Relaxed crystal structures

ScNiAl (P-62m), no spin, relaxed in r2SCAN:
{"group": "P-62m", "cell": {"a": 6.928, "c": 3.399}, "sites": [["Sc", "3f", 0.412, 0, 0], ["Ni", "1a", 0, 0, 0], ["Ni", "2d", "1/3", "2/3", 0.5], ["Al", "3g", 0.7491, 0, 0.5]]}

Lu3Ni2CuGa3 (P-62m), no spin, relaxed in r2SCAN:
{"group": "P-62m", "cell": {"a": 6.998, "c": 3.587}, "sites": [["Lu", "3f", 0.4118, 0, 0], ["Cu", "1a", 0, 0, 0], ["Ni", "2d", "1/3", "2/3", 0.5], ["Ga", "3g", 0.7422, 0, 0.5]]}

Lu3Ni2CuAl3 (P-62m), relaxed in r2SCAN:
{"group": "P-62m", "cell": {"a": 6.951, "c": 3.709}, "sites": [["Lu", "3f", 0.4168, 0, 0], ["Cu", "1a", 0, 0, 0], ["Ni", "2d", "1/3", "2/3", 0.5], ["Al", "3g", 0.754, 0, 0.5]]}

Lu3Ni2AgAl3 (P-62m), no spin, relaxed in r2SCAN:
{"group": "P-62m", "cell": {"a": 7.03, "c": 3.804}, "sites": [["Lu", "3f", 0.4193, 0, 0], ["Ag", "1a", 0, 0, 0], ["Ni", "2d", "1/3", "2/3", 0.5], ["Al", "3g", 0.7385, 0, 0.5]]}

Sc3Ni2CuGa3 (P-62m), no spin, relaxed in r2SCAN:
{"group": "P-62m", "cell": {"a": 7.02, "c": 3.279}, "sites": [["Sc", "3f", 0.4025, 0, 0], ["Cu", "1a", 0, 0, 0], ["Ni", "2d", "1/3", "2/3", 0.5], ["Ga", "3g", 0.7274, 0, 0.5]]}

Sc3Ni2PdAl3 (P-62m), relaxed in r2SCAN:
{"group": "P-62m", "cell": {"a": 7.009, "c": 3.472}, "sites": [["Sc", "3f", 0.4121, 0, 0], ["Pd", "1a", 0, 0, 0], ["Ni", "2d", "1/3", "2/3", 0.5], ["Al", "3g", 0.7345, 0, 0.5]]}
